Relaxed structures from a DFT study of these cases:
- an O vacancy with added NH near the interface of amorphous SiO2 on amorphous InGaZnO4
- an O vacancy near the interface of amorphous SiO2 on amorphous InGaZnO4

They can include metastable forms and reference structures, such as a clean host or a free molecule. Learned potentials proposed many of the starting structures, and made any amorphous part.

A periodic cell (Ga20HIn20NO149Si35Zn20, charge +2), relaxed in r2SCAN:
246
Lattice="11 0 0 0 11 0 0 0 26.3236" pbc="T T T"
O 6.801 4.609 0.014
O 7.711 10.096 0.15
O 4.849 10.382 0.055
Si 9.372 10.086 0.159
O 6.779 1.957 0.413
O 1.448 7.503 0.506
O 9.952 0.554 0.616
Zn 8.836 2.181 0.592
O 4.589 3.677 0.598
Zn 0.405 5.752 0.56
O 1.911 2.517 0.664
Ga 6.358 0.223 0.76
In 5.327 5.848 0.917
O 9.469 6.067 0.914
O 2.254 10.522 0.894
O 9.941 9.013 1.245
O 6.45 7.709 1.333
In 0.896 0.853 1.598
Zn 2.944 3.687 1.945
In 8.561 7.496 1.997
Ga 0.753 8.519 2.037
O 9.099 3.248 2.16
O 1.057 4.773 2.21
O 6.368 10.898 2.559
O 4.316 5.368 2.665
Zn 5.384 9.132 2.814
Ga 10.725 3.631 2.883
O 2.378 8.247 2.95
O 0.705 10.225 3.114
O 6.1 2.853 3.162
O 10.676 7.371 3.158
O 0.467 2 3.263
O 3.297 2.536 3.477
Zn 7.93 2.469 3.461
Zn 3.583 6.93 3.641
O 4.041 10.428 3.594
O 8.059 8.497 3.749
In 4.987 1.222 3.756
Ga 5.586 4.514 3.755
O 7.11 5.568 3.891
Zn 0.76 5.929 3.946
Ga 2.377 9.824 3.993
Zn 7.675 10.35 4.028
O 8.726 0.917 4.26
O 5.139 7.924 4.3
O 10.417 4.461 4.558
In 10.8 0.599 4.715
In 9.847 8.236 4.899
O 2.41 6.086 4.959
Zn 6.815 7.255 5.011
Ga 2.709 2.178 5.162
O 1.907 0.52 5.314
In 8.462 4.861 5.373
O 4.86 4.577 5.454
O 7.376 3.078 5.629
O 6.34 10.455 5.556
O 2.682 8.967 5.669
O 4.467 1.803 5.84
O 8.582 6.865 5.945
Zn 4.85 9.096 5.915
O 10.629 9.847 5.871
O 0.141 6.993 6.089
O 1.999 3.5 6.293
Ga 3.247 4.976 6.282
O 10.326 1.842 6.395
Zn 0.001 3.668 6.384
Ga 1.878 7.466 6.409
N 7.644 10.271 6.355
In 8.215 1.319 6.49
Ga 5.718 3.421 6.696
O 6.156 7.78 6.99
In 2.119 10.477 7.197
O 9.501 4.695 7.312
O 2.885 6.324 7.473
Ga 9.928 6.586 7.486
Ga 4.627 0.879 7.58
O 4.28 10.079 7.592
O 6.23 1.76 7.691
O 6.692 4.81 7.669
Ga 7.471 8.917 7.673
Zn 10.557 9.432 7.79
O 4.113 3.903 7.873
O 2.877 1.277 8.125
O 1.488 8.604 8.088
H 4.179 8.148 8.205
O 9.159 8.206 8.206
Zn 10.536 1.636 8.432
Ga 2.485 3.037 8.388
Zn 5.912 6.489 8.426
O 8.617 2.132 8.522
O 0.48 10.979 8.505
Ga 8.056 3.949 8.608
O 0.649 3.293 8.74
O 0.251 6.227 8.817
O 4.301 7.802 9.104
In 2.191 6.977 9.395
O 6.933 9.336 9.437
Ga 6.795 1.453 9.522
Ga 10.798 4.678 9.67
O 5.039 0.722 9.789
Zn 4.894 4.086 9.762
O 6.683 3.308 9.946
O 8.955 4.911 9.933
In 4.882 9.64 9.952
Zn 1.044 9.803 10.119
O 3.183 3.115 10.218
O 6.295 6.259 10.427
O 3.563 5.72 10.562
O 2.922 10.156 10.829
O 10.336 10.415 10.817
O 7.721 0.73 10.941
In 8.425 9.617 10.873
In 3.199 1.2 10.986
O 1.413 8.068 11.079
Ga 7.967 5.899 11.201
O 0.609 5.04 11.297
O 9.819 2.619 11.392
Zn 2.447 4.357 11.505
Ga 4.858 6.6 11.574
O 9.001 7.365 11.608
Ga 10.576 0.976 11.812
In 7.787 2.75 11.831
O 1.301 1.628 11.928
O 4.813 8.458 11.966
In 0.166 6.96 12.337
O 5.747 2.553 12.383
Zn 10.684 3.895 12.618
O 7.574 4.741 12.573
In 2.709 8.975 12.776
O 7.584 9.465 12.776
O 3.627 1.151 13.059
O 4.603 5.66 13.175
O 9.918 0.107 13.369
O 2.435 4.192 13.437
O 2.244 6.887 13.363
Si 5.135 1.553 13.543
Zn 8.534 7.918 13.55
Ga 5.79 9.219 13.525
O 5.949 0.138 13.599
Zn 7.917 0.255 13.598
O 10.256 5.558 13.618
O 10.426 8.451 13.66
O 1.364 10.241 13.75
Si 3.101 5.617 13.942
In 1.899 2.01 13.986
O 8.212 2.161 13.972
In 6.057 4.17 14.015
O 10.862 2.703 14.114
Si 10.826 9.951 14.133
O 6.63 7.75 14.362
O 4.095 9.251 14.472
O 5.143 2.498 14.827
Si 9.466 2.592 14.949
Si 9.773 5.507 15.17
O 8.66 6.705 15.373
O 9.083 4.081 15.475
O 3.384 5.66 15.518
O 6.378 5.334 15.593
Si 7.005 6.777 15.63
O 10.338 10.084 15.682
O 2.118 2.079 15.954
O 0.045 5.72 16.12
Si 4.053 9.741 16.062
O 9.701 1.599 16.189
O 5.38 10.638 16.246
O 2.735 10.573 16.455
O 7.88 10.81 16.471
Si 9.479 0.062 16.648
O 6.641 7.483 17.029
Si 2.459 1.052 17.125
O 4.388 3.776 17.086
Si 3.572 5.146 17.057
O 4.206 8.498 17.064
Si 6.496 0.228 17.245
O 6.301 1.826 17.412
Si 0.563 5.566 17.639
O 2.072 4.979 17.662
Si 5.247 7.556 17.872
O 3.776 1.44 18.003
Si 4.948 2.556 17.964
O 4.447 6.162 17.971
O 1.24 0.999 18.183
O 9.91 10.835 18.175
O 0.57 7.065 18.253
O 10.543 4.632 18.489
O 6.437 10.571 18.724
Si 10.901 0.793 19.039
O 10.05 2.153 19.284
O 5.715 8.127 19.322
O 5.322 3.115 19.445
O 2.597 8.179 19.592
Si 1.145 7.46 19.698
Si 10.295 3.667 19.766
Si 5.861 9.649 19.913
O 3.088 4.072 20.43
O 4.344 10.015 20.365
O 0.272 0.12 20.452
O 0.145 8.481 20.454
O 1.326 6.113 20.564
O 0.609 3.609 20.692
Si 4.664 3.886 20.686
O 9.064 4.223 20.704
O 5.247 5.39 20.898
Si 3.315 8.882 20.872
Si 1.746 4.654 21.086
Si 0.588 9.796 21.304
O 6.74 9.812 21.259
O 2.153 9.635 21.708
O 4.025 7.703 21.752
O 4.891 3.043 22.051
Si 4.99 6.453 22.087
Si 8.759 4.042 22.281
O 6.461 7.009 22.442
O 7.474 3.109 22.522
O 1.897 4.782 22.688
O 10.789 9.87 22.686
Si 6.734 10.4 22.789
O 6.06 0.869 22.868
Si 6.061 2.467 22.995
O 10.098 3.473 22.978
O 8.887 8.071 23
O 8.475 5.449 23.147
O 8.303 10.634 23.18
Si 7.785 6.948 23.315
O 4.351 5.626 23.363
Si 9.443 9.537 23.458
O 6.047 9.397 23.837
Si 2.883 5.141 23.896
O 5.755 2.907 24.535
Si 10.549 3.424 24.529
O 0.729 2.328 24.693
O 2.31 6.433 24.71
O 2.917 3.784 24.816
O 7.458 6.978 24.924
O 9.834 9.573 25.033
O 3.03 0.999 25.146
O 2.859 9.162 25.143
O 10.873 4.895 25.173
O 9.124 3.115 25.302
Si 2.211 2.419 25.38
In 8.653 5.242 25.572
Si 2.683 7.638 25.731
In 6.086 8.54 25.66
Si 3.227 10.562 25.938
Si 5.91 3.23 26.105
O 4.241 7.311 26.214

A periodic cell (Ga20HIn20NO149Si35Zn20, charge +4), relaxed in r2SCAN:
246
Lattice="11 0 0 0 11 0 0 0 26.3236" pbc="T T T"
Si 9.347 10.081 0.143
O 7.678 10.02 0.285
O 6.676 1.846 0.376
O 4.616 10.222 0.377
Zn 0.477 5.682 0.457
O 1.591 7.358 0.541
Zn 8.712 2.157 0.589
O 4.576 3.659 0.606
Ga 6.233 0.122 0.73
O 9.858 0.549 0.667
O 1.923 2.394 0.688
O 1.87 10.28 0.794
In 5.399 5.748 0.9
O 9.573 5.932 0.918
O 6.641 7.459 1.148
O 10.056 8.995 1.136
In 0.788 0.843 1.614
In 8.67 7.487 1.792
Zn 2.876 3.701 1.905
Ga 0.944 8.623 1.864
O 9.044 3.218 2.149
O 1.056 4.71 2.161
O 4.293 5.485 2.645
Zn 4.627 9.441 2.608
O 6.149 10.952 2.576
O 2.663 8.529 2.805
Ga 10.659 3.655 2.852
O 6.079 3.016 3.095
O 10.942 7.462 3.091
O 0.591 10.231 3.214
O 0.391 2.013 3.274
O 3.649 10.916 3.398
Zn 7.888 2.636 3.535
O 8.219 8.646 3.481
Zn 7.759 10.464 3.485
In 4.885 1.479 3.637
O 3.23 2.828 3.604
Zn 3.579 7.023 3.615
Ga 5.527 4.639 3.751
O 7.075 5.662 3.8
Zn 0.83 5.896 3.81
Ga 2.255 9.983 4.063
O 5.111 8.226 4.191
O 8.579 0.956 4.311
O 10.357 4.567 4.497
Zn 6.862 7.496 4.544
In 10.711 0.64 4.731
In 9.928 8.246 4.748
O 2.403 6.161 4.934
Ga 2.671 2.208 5.226
O 1.793 0.575 5.409
In 8.381 5.098 5.392
O 4.87 4.668 5.47
O 7.384 3.221 5.559
O 2.578 9.004 5.62
O 6.876 10.1 5.633
O 4.476 1.838 5.828
O 8.424 7.144 5.762
O 10.076 9.957 5.905
Zn 4.777 8.879 5.981
O 0.099 7.078 6.112
O 1.979 3.572 6.348
Zn 10.973 3.774 6.282
Ga 3.247 5.025 6.272
O 10.332 1.938 6.372
Ga 1.866 7.476 6.402
In 8.253 1.517 6.463
N 7.619 10.309 6.595
Ga 5.708 3.474 6.681
O 6.083 7.79 7.118
O 9.494 4.813 7.241
In 2.164 10.497 7.253
O 3.005 6.426 7.438
O 4.322 10.135 7.368
Ga 4.641 0.922 7.633
O 6.302 1.748 7.608
Ga 10.088 6.572 7.598
O 6.709 4.835 7.652
Zn 10.556 9.428 7.75
Ga 7.526 8.652 7.834
O 4.134 3.921 7.885
O 1.472 8.605 8.043
O 2.887 1.311 8.134
O 9.242 8.1 8.279
H 4.237 8.35 8.299
Zn 10.569 1.651 8.431
Ga 2.485 3.076 8.408
O 8.651 2.198 8.5
Zn 5.788 6.434 8.46
O 0.47 10.966 8.479
Ga 8.057 4.01 8.637
O 0.656 3.261 8.809
O 0.419 6.118 8.818
O 4.277 7.961 9.187
In 2.259 7.036 9.41
Ga 6.843 1.482 9.484
O 7.028 9.327 9.51
O 5.076 0.71 9.67
Zn 4.912 4.079 9.813
Ga 10.84 4.637 9.758
O 6.705 3.32 9.928
O 9 4.995 9.898
O 3.203 3.135 10.233
In 5.011 9.669 10.166
Zn 1.048 9.849 10.184
O 6.301 6.259 10.432
O 3.599 5.745 10.558
O 10.36 10.507 10.828
O 7.712 0.735 10.904
O 2.968 10.191 10.862
In 3.182 1.234 11.021
In 8.475 9.672 11.021
O 1.427 8.103 11.08
Ga 7.985 5.912 11.223
O 9.807 2.671 11.411
O 0.627 5.056 11.362
Zn 2.472 4.385 11.535
Ga 4.889 6.603 11.612
O 8.998 7.389 11.643
Ga 10.587 1.042 11.874
In 7.777 2.694 11.888
O 1.307 1.698 11.951
O 4.871 8.469 12.017
O 5.725 2.524 12.345
In 0.202 6.98 12.373
O 7.574 4.718 12.557
Zn 10.661 3.932 12.678
In 2.729 9.002 12.831
O 7.636 9.499 12.915
O 3.622 1.144 13.078
O 4.623 5.657 13.19
O 9.909 0.128 13.389
O 2.277 6.902 13.363
Si 5.135 1.551 13.541
O 2.451 4.209 13.46
O 5.948 0.139 13.62
O 10.243 5.597 13.646
Zn 8.567 7.898 13.612
Ga 5.821 9.214 13.615
O 10.458 8.478 13.654
O 1.372 10.289 13.738
Zn 7.915 0.234 13.91
In 1.913 2.042 14.023
O 8.208 2.172 14.033
In 6.082 4.178 14.043
Si 3.123 5.628 13.969
O 10.859 2.7 14.13
Si 10.841 9.979 14.137
O 6.63 7.696 14.366
O 4.108 9.219 14.508
O 5.163 2.507 14.813
Si 9.479 2.607 14.999
Si 9.793 5.531 15.212
O 8.678 6.728 15.416
O 9.111 4.101 15.512
O 3.413 5.671 15.538
O 6.425 5.308 15.634
Si 7.017 6.765 15.665
O 10.356 10.089 15.684
O 2.128 2.084 15.984
O 0.083 5.742 16.129
Si 4.055 9.709 16.104
O 9.72 1.597 16.221
O 5.409 10.574 16.265
O 2.749 10.569 16.447
O 7.893 10.816 16.424
Si 9.501 0.053 16.667
O 6.629 7.497 17.036
Si 2.469 1.036 17.14
O 4.396 3.744 17.065
Si 3.589 5.121 17.071
O 4.181 8.471 17.113
Si 6.511 0.19 17.267
O 6.305 1.786 17.415
O 2.089 4.963 17.668
Si 0.58 5.544 17.656
Si 5.244 7.527 17.899
O 3.786 1.42 18.017
Si 4.958 2.537 17.962
O 4.477 6.119 17.989
O 1.24 0.945 18.175
O 9.906 10.78 18.187
O 0.56 7.022 18.31
O 10.558 4.572 18.456
O 6.474 10.522 18.742
Si 10.912 0.74 19.044
O 10.049 2.093 19.255
O 5.725 8.081 19.346
O 5.341 3.123 19.428
Si 10.316 3.602 19.729
O 2.596 8.081 19.656
Si 1.123 7.408 19.762
Si 5.852 9.604 19.925
O 4.324 9.966 20.34
O 3.113 4.14 20.384
O 0.301 0.091 20.458
O 0.142 8.461 20.498
O 0.641 3.531 20.643
Si 4.678 3.902 20.661
O 9.08 4.136 20.666
O 1.247 6.067 20.651
O 5.31 5.381 20.917
Si 3.322 8.83 20.902
Si 1.742 4.6 21.077
O 6.679 9.727 21.309
Si 0.61 9.778 21.327
O 2.17 9.597 21.741
O 4.054 7.677 21.808
O 4.854 3.03 22.017
Si 5.009 6.411 22.123
Si 8.771 3.961 22.235
O 7.442 3.102 22.522
O 6.455 6.986 22.561
O 1.907 4.628 22.686
O 10.805 9.894 22.708
O 6.017 0.852 22.809
Si 6.704 10.393 22.8
O 8.899 8.08 22.921
Si 6.022 2.446 22.954
O 10.081 3.332 22.951
O 8.566 5.406 23.043
O 8.283 10.645 23.113
Si 7.885 6.883 23.253
O 4.349 5.532 23.361
Si 9.422 9.551 23.4
Si 2.903 4.977 23.881
O 6.039 9.505 23.982
O 5.68 2.84 24.504
Si 10.531 3.294 24.499
O 0.697 2.187 24.723
O 2.323 6.241 24.748
O 2.92 3.609 24.802
O 7.647 6.899 24.882
O 9.726 9.605 24.995
O 10.882 4.768 25.13
O 2.854 9.008 25.134
O 2.969 0.823 25.229
O 9.105 3.018 25.285
Si 2.183 2.278 25.389
In 8.694 5.144 25.562
In 6.205 8.348 25.6
Si 2.766 7.471 25.7
Si 3.071 10.379 25.993
Si 5.863 3.16 26.063
O 4.337 7.194 26.134
O 6.827 4.483 26.285

A periodic cell (Ga20HIn20NO149Si35Zn20, charge +3, net moment 1 μB), relaxed in r2SCAN:
246
Lattice="11 0 0 0 11 0 0 0 26.3236" pbc="T T T"
Si 9.323 10.107 0.126
O 6.659 1.874 0.35
O 7.653 10.029 0.257
Zn 0.508 5.716 0.474
O 4.558 10.303 0.451
O 9.816 0.588 0.618
Zn 8.672 2.198 0.615
O 4.562 3.694 0.585
O 1.586 7.419 0.554
Ga 6.231 0.152 0.722
O 1.91 2.461 0.672
O 1.84 10.382 0.772
In 5.38 5.762 0.923
O 9.611 5.951 0.964
O 6.708 7.413 1.131
O 10.047 9.037 1.122
In 0.722 0.946 1.58
Zn 2.858 3.736 1.941
In 8.728 7.508 1.856
Ga 0.908 8.708 1.873
O 8.966 3.299 2.144
O 1.037 4.76 2.193
Zn 4.567 9.465 2.511
O 6.12 10.991 2.55
O 4.257 5.482 2.659
O 2.636 8.64 2.773
Ga 10.573 3.757 2.862
O 6.057 3.069 3.104
O 10.902 7.55 3.131
O 0.604 10.351 3.128
O 0.29 2.099 3.24
O 3.165 2.608 3.493
O 8.22 8.654 3.505
Zn 7.88 2.716 3.603
Zn 3.505 7.064 3.6
In 4.93 1.476 3.674
Zn 7.622 10.458 3.656
Ga 5.529 4.69 3.782
O 7.066 5.718 3.912
Zn 0.753 5.955 3.855
O 5.062 8.204 4.039
O 3.926 10.698 3.958
Ga 2.19 10.069 4.07
O 8.551 0.989 4.298
O 10.249 4.672 4.5
Zn 6.791 7.595 4.517
In 10.669 0.708 4.711
In 9.866 8.273 4.84
O 2.36 6.207 4.923
Ga 2.674 2.231 5.226
O 1.757 0.626 5.366
O 4.817 4.676 5.472
Zn 4.635 9.46 5.491
O 6.666 10.144 5.494
O 7.353 3.233 5.586
In 8.215 5.2 5.617
O 2.432 9.039 5.597
O 4.481 1.906 5.816
O 8.224 7.346 5.929
O 10.327 9.97 5.868
Zn 10.914 3.817 6.222
O 0.052 7.061 6.154
O 10.257 1.991 6.346
O 1.937 3.609 6.267
Ga 3.199 5.052 6.275
Ga 1.829 7.514 6.426
In 8.168 1.444 6.461
N 7.479 10.315 6.563
Ga 5.647 3.47 6.695
O 5.943 7.775 7.194
In 2.11 10.502 7.229
O 9.5 4.883 7.282
O 4.298 10.103 7.297
O 2.95 6.442 7.429
H 5.236 8.373 7.506
Ga 4.641 0.88 7.62
O 6.244 1.797 7.624
O 6.727 4.875 7.62
Ga 7.591 8.639 7.614
Ga 10.167 6.598 7.731
Zn 10.529 9.5 7.763
O 4.096 3.952 7.9
O 2.883 1.316 8.015
O 1.46 8.624 8.109
O 9.277 8.138 8.309
Zn 10.539 1.687 8.372
Ga 2.497 3.047 8.434
O 0.456 0.021 8.474
O 8.618 2.191 8.478
Zn 5.733 6.39 8.594
Ga 8.024 3.988 8.661
O 0.67 3.259 8.787
O 0.463 6.111 8.926
In 2.361 7.011 9.421
O 7.024 9.23 9.37
Ga 6.813 1.442 9.468
O 4.396 7.655 9.531
O 5.065 0.621 9.625
Ga 10.863 4.592 9.788
O 6.681 3.286 9.92
Zn 4.878 4.026 9.909
O 9.019 4.917 9.925
In 4.977 9.552 10.012
Zn 1.058 9.736 10.138
O 3.196 2.989 10.238
O 6.356 6.132 10.492
O 3.572 5.526 10.575
O 7.722 0.672 10.845
O 2.955 10.119 10.799
O 10.371 10.388 10.81
In 8.455 9.574 10.869
In 3.219 1.124 11.066
O 1.467 8.022 11.108
Ga 8.018 5.837 11.266
O 9.825 2.565 11.404
O 0.624 4.951 11.412
Ga 4.82 6.678 11.42
Zn 2.45 4.241 11.559
O 9.038 7.315 11.639
Ga 10.623 0.935 11.833
In 7.79 2.615 11.869
O 1.334 1.613 11.978
O 4.87 8.505 12.053
O 5.731 2.431 12.283
In 0.23 6.907 12.387
O 7.648 4.616 12.586
Zn 10.607 3.851 12.687
In 2.767 8.938 12.827
O 7.633 9.463 12.78
O 3.66 1.082 13.124
O 4.641 5.715 13.111
O 9.971 0.061 13.379
O 2.269 6.859 13.392
Si 5.182 1.523 13.544
O 2.533 4.155 13.481
O 10.233 5.534 13.648
Zn 8.584 7.908 13.568
Ga 5.838 9.202 13.588
O 6.006 0.119 13.681
Zn 7.981 0.175 13.742
O 10.473 8.41 13.675
O 1.413 10.199 13.768
Si 3.178 5.609 13.936
In 1.936 2.013 14.032
O 8.259 2.092 14.006
In 6.061 4.237 13.975
Si 10.876 9.908 14.148
O 10.89 2.666 14.163
O 6.737 7.776 14.423
O 4.143 9.2 14.536
O 5.229 2.54 14.77
Si 9.493 2.546 15
Si 9.799 5.468 15.215
O 9.109 4.038 15.519
O 3.481 5.654 15.511
O 8.72 6.678 15.463
O 6.416 5.346 15.587
Si 7.07 6.774 15.682
O 10.364 10.035 15.688
O 2.189 2.056 15.989
O 0.111 5.665 16.111
Si 4.091 9.689 16.119
O 9.731 1.542 16.23
O 5.421 10.58 16.314
O 2.778 10.536 16.488
O 7.918 10.751 16.524
Si 9.521 10.998 16.681
Si 3.64 5.112 17.044
O 4.436 3.727 17.05
O 6.683 7.467 17.079
O 4.226 8.448 17.129
Si 2.518 1.017 17.151
Si 6.536 0.175 17.308
O 6.348 1.778 17.443
O 2.139 4.966 17.649
Si 0.619 5.515 17.632
Si 5.285 7.505 17.912
O 3.829 1.413 18.034
Si 4.996 2.534 17.963
O 4.52 6.094 17.992
O 1.295 0.956 18.195
O 9.983 10.739 18.193
O 0.564 7.002 18.276
O 10.617 4.542 18.458
O 6.467 10.531 18.797
Si 10.961 0.725 19.041
O 10.088 2.069 19.254
O 5.352 3.145 19.428
O 5.735 8.069 19.371
O 2.583 8.063 19.645
Si 10.356 3.576 19.727
Si 1.102 7.403 19.733
Si 5.837 9.594 19.949
O 4.301 9.948 20.343
O 3.13 4.201 20.402
O 0.347 0.094 20.465
O 0.127 8.467 20.465
O 9.101 4.102 20.642
O 1.203 6.069 20.634
O 0.669 3.52 20.666
Si 4.692 3.922 20.66
O 5.359 5.382 20.94
Si 3.307 8.803 20.895
Si 1.742 4.625 21.084
Si 0.608 9.764 21.32
O 6.638 9.713 21.351
O 4.046 7.656 21.798
O 2.157 9.549 21.754
O 4.85 3.032 22.008
Si 5.024 6.417 22.133
Si 8.773 3.96 22.21
O 7.444 3.1 22.504
O 6.447 7.021 22.597
O 1.901 4.699 22.692
O 10.795 9.899 22.695
O 6.004 0.862 22.828
Si 6.687 10.402 22.827
Si 6.02 2.459 22.948
O 8.897 8.096 22.889
O 10.074 3.35 22.958
O 8.566 5.422 22.958
O 8.271 10.656 23.111
Si 7.906 6.882 23.227
O 4.361 5.546 23.372
Si 9.412 9.562 23.387
Si 2.904 5.027 23.889
O 6.032 9.536 24.036
O 5.677 2.878 24.488
Si 10.525 3.334 24.506
O 0.694 2.227 24.717
O 2.915 3.654 24.79
O 2.349 6.293 24.77
O 7.71 6.893 24.862
O 9.706 9.606 24.984
O 10.883 4.809 25.135
O 2.858 9.061 25.149
O 2.978 0.882 25.209
O 9.107 3.059 25.306
Si 2.18 2.329 25.381
In 8.704 5.168 25.631
In 6.283 8.327 25.608
Si 2.776 7.528 25.727
Si 5.851 3.195 26.049
Si 3.049 10.447 25.994
O 4.345 7.256 26.18
O 6.815 4.514 26.277

A periodic cell (Ga20HIn20NO149Si35Zn20, charge +3, net moment 1 μB), relaxed in r2SCAN:
246
Lattice="11 0 0 0 11 0 0 0 26.3236" pbc="T T T"
O 6.782 4.614 -0.001
O 4.84 10.376 0.03
O 7.71 10.084 0.158
Si 9.372 10.085 0.152
O 6.764 1.961 0.408
Zn 0.389 5.747 0.539
O 1.437 7.494 0.489
O 9.936 0.556 0.621
Zn 8.82 2.191 0.591
O 1.897 2.519 0.646
O 4.574 3.673 0.59
Ga 6.349 0.223 0.704
In 5.291 5.841 0.884
O 9.448 6.055 0.904
O 2.291 10.55 0.923
O 9.946 9.015 1.244
O 6.407 7.729 1.333
In 0.882 0.86 1.571
Zn 2.928 3.681 1.926
In 8.539 7.497 1.952
Ga 0.789 8.518 2.01
O 9.06 3.248 2.171
O 1.043 4.753 2.192
O 6.306 10.888 2.516
O 4.302 5.37 2.65
Zn 5.388 9.058 2.751
Ga 10.697 3.627 2.869
O 2.476 8.305 2.858
O 6.07 2.873 3.146
O 10.745 7.358 3.13
O 0.716 10.215 3.116
O 0.409 1.982 3.234
O 3.227 2.487 3.453
Zn 7.903 2.516 3.498
Zn 3.564 6.927 3.625
In 4.937 1.251 3.688
Ga 5.589 4.548 3.741
O 8.087 8.529 3.701
O 4.144 10.37 3.841
Zn 7.745 10.389 3.775
O 7.111 5.596 3.884
Zn 0.782 5.887 3.919
Ga 2.392 9.833 3.963
O 8.686 0.921 4.303
O 5.145 7.9 4.292
O 10.415 4.463 4.547
In 10.803 0.597 4.707
In 9.887 8.2 4.84
O 2.408 6.084 4.951
Zn 6.807 7.271 5.048
Ga 2.72 2.171 5.187
O 1.886 0.525 5.318
O 4.857 4.58 5.439
In 8.467 4.899 5.365
O 7.387 3.105 5.582
O 2.563 8.956 5.625
O 6.631 10.242 5.569
O 4.492 1.808 5.825
Zn 4.762 9.16 5.762
O 8.582 6.907 5.922
O 10.363 9.893 5.863
O 0.134 6.994 6.088
O 2.007 3.51 6.292
Ga 3.257 4.982 6.281
O 10.357 1.856 6.387
Zn 0.012 3.69 6.381
Ga 1.871 7.447 6.414
In 8.267 1.401 6.48
N 7.47 10.375 6.618
Ga 5.713 3.418 6.675
O 6.164 7.757 7.017
In 2.132 10.477 7.192
O 9.5 4.711 7.294
O 4.287 10.107 7.404
O 2.924 6.341 7.468
Ga 9.941 6.585 7.493
Ga 4.623 0.891 7.626
O 6.69 4.8 7.65
O 6.247 1.768 7.661
Ga 7.454 8.808 7.804
Zn 10.554 9.431 7.768
O 4.118 3.906 7.874
O 2.865 1.287 8.121
O 1.476 8.607 8.062
O 9.175 8.184 8.226
H 4.221 8.311 8.219
Zn 10.558 1.641 8.449
Ga 2.489 3.051 8.398
Zn 5.842 6.458 8.419
O 8.635 2.148 8.508
O 0.479 10.969 8.495
Ga 8.05 3.964 8.618
O 0.652 3.301 8.745
O 0.285 6.221 8.797
O 4.291 7.902 9.1
In 2.209 7.017 9.39
Ga 6.8 1.462 9.495
O 6.955 9.29 9.535
O 5.033 0.691 9.709
Ga 10.805 4.695 9.673
Zn 4.906 4.089 9.775
O 6.69 3.303 9.941
O 8.959 4.946 9.915
In 4.933 9.633 10.109
Zn 1.034 9.825 10.142
O 3.194 3.125 10.225
O 6.269 6.228 10.421
O 3.553 5.748 10.553
O 10.337 10.455 10.834
O 7.686 0.716 10.908
O 2.934 10.168 10.863
In 3.177 1.214 11.002
In 8.437 9.65 10.986
O 1.405 8.088 11.077
Ga 7.954 5.891 11.208
O 0.598 5.05 11.305
O 9.787 2.621 11.402
Zn 2.439 4.376 11.506
Ga 4.854 6.59 11.591
O 8.968 7.371 11.634
Ga 10.569 0.999 11.86
O 1.29 1.662 11.934
In 7.761 2.696 11.864
O 4.832 8.452 12
In 0.164 6.97 12.342
O 5.715 2.533 12.363
Zn 10.645 3.913 12.616
O 7.562 4.714 12.563
In 2.695 8.985 12.81
O 7.605 9.486 12.89
O 3.603 1.147 13.068
O 4.597 5.65 13.179
O 9.895 0.113 13.398
O 2.425 4.202 13.439
O 2.246 6.892 13.359
Si 5.114 1.549 13.542
O 5.929 0.137 13.606
O 10.239 5.574 13.62
Zn 8.535 7.894 13.589
Ga 5.79 9.211 13.581
O 10.431 8.459 13.662
O 1.352 10.264 13.753
Zn 7.898 0.232 13.852
In 1.891 2.04 14.001
O 8.193 2.167 14.016
In 6.056 4.168 14.025
Si 3.095 5.62 13.95
O 10.846 2.711 14.102
Si 10.819 9.959 14.146
O 6.594 7.705 14.365
O 4.08 9.24 14.491
O 5.134 2.5 14.82
Si 9.467 2.609 14.966
Si 9.775 5.524 15.18
O 8.651 6.714 15.38
O 9.093 4.097 15.494
O 3.383 5.666 15.524
O 6.392 5.305 15.618
Si 6.992 6.759 15.646
O 10.338 10.084 15.698
O 2.098 2.083 15.969
O 0.053 5.748 16.113
Si 4.037 9.736 16.082
O 9.724 1.611 16.197
O 5.376 10.625 16.238
O 7.873 10.852 16.392
O 2.723 10.575 16.462
Si 9.481 0.076 16.65
O 6.63 7.48 17.034
Si 2.438 1.051 17.137
O 4.371 3.769 17.083
Si 3.563 5.144 17.064
O 4.197 8.499 17.086
Si 6.492 0.228 17.228
O 6.281 1.82 17.408
Si 0.559 5.586 17.639
O 2.061 4.984 17.663
Si 5.24 7.55 17.886
O 3.757 1.439 18.013
Si 4.931 2.554 17.968
O 4.443 6.155 17.978
O 1.21 0.98 18.183
O 0.577 7.086 18.249
O 9.859 10.851 18.187
O 10.526 4.658 18.477
O 6.478 10.544 18.692
Si 10.868 0.806 19.045
O 10.029 2.175 19.271
O 5.722 8.12 19.33
O 5.316 3.119 19.443
O 2.606 8.196 19.585
Si 1.155 7.478 19.694
Si 10.277 3.689 19.752
Si 5.881 9.648 19.898
O 4.366 10.031 20.342
O 3.077 4.073 20.41
O 0.231 0.14 20.462
O 0.156 8.5 20.45
O 1.334 6.129 20.557
O 0.592 3.628 20.675
Si 4.651 3.897 20.677
O 9.05 4.247 20.696
O 5.227 5.403 20.89
Si 3.324 8.911 20.858
Si 1.738 4.662 21.068
O 6.761 9.821 21.243
Si 0.591 9.816 21.3
O 2.164 9.681 21.683
O 4.024 7.732 21.751
O 4.873 3.057 22.046
Si 4.978 6.47 22.076
Si 8.746 4.056 22.27
O 6.452 7.017 22.438
O 7.457 3.135 22.516
O 1.889 4.776 22.672
O 10.805 9.866 22.693
O 6.065 0.881 22.842
Si 6.745 10.415 22.768
Si 6.048 2.477 22.978
O 10.08 3.477 22.968
O 8.882 8.082 22.999
O 8.469 5.46 23.153
O 8.311 10.647 23.175
Si 7.778 6.962 23.307
O 4.338 5.644 23.355
Si 9.449 9.546 23.45
O 6.048 9.419 23.82
Si 2.871 5.146 23.876
O 5.739 2.899 24.526
Si 10.535 3.422 24.515
O 0.717 2.329 24.679
O 2.286 6.439 24.688
O 2.905 3.795 24.808
O 7.445 6.991 24.922
O 9.834 9.577 25.03
O 3.016 1.002 25.135
O 2.825 9.175 25.145
O 10.857 4.893 25.163
O 9.113 3.111 25.298
Si 2.199 2.427 25.36
In 8.637 5.24 25.543
In 6.062 8.534 25.622
Si 2.665 7.64 25.706
Si 3.216 10.572 25.927
Si 5.895 3.232 26.089
O 4.227 7.314 26.18
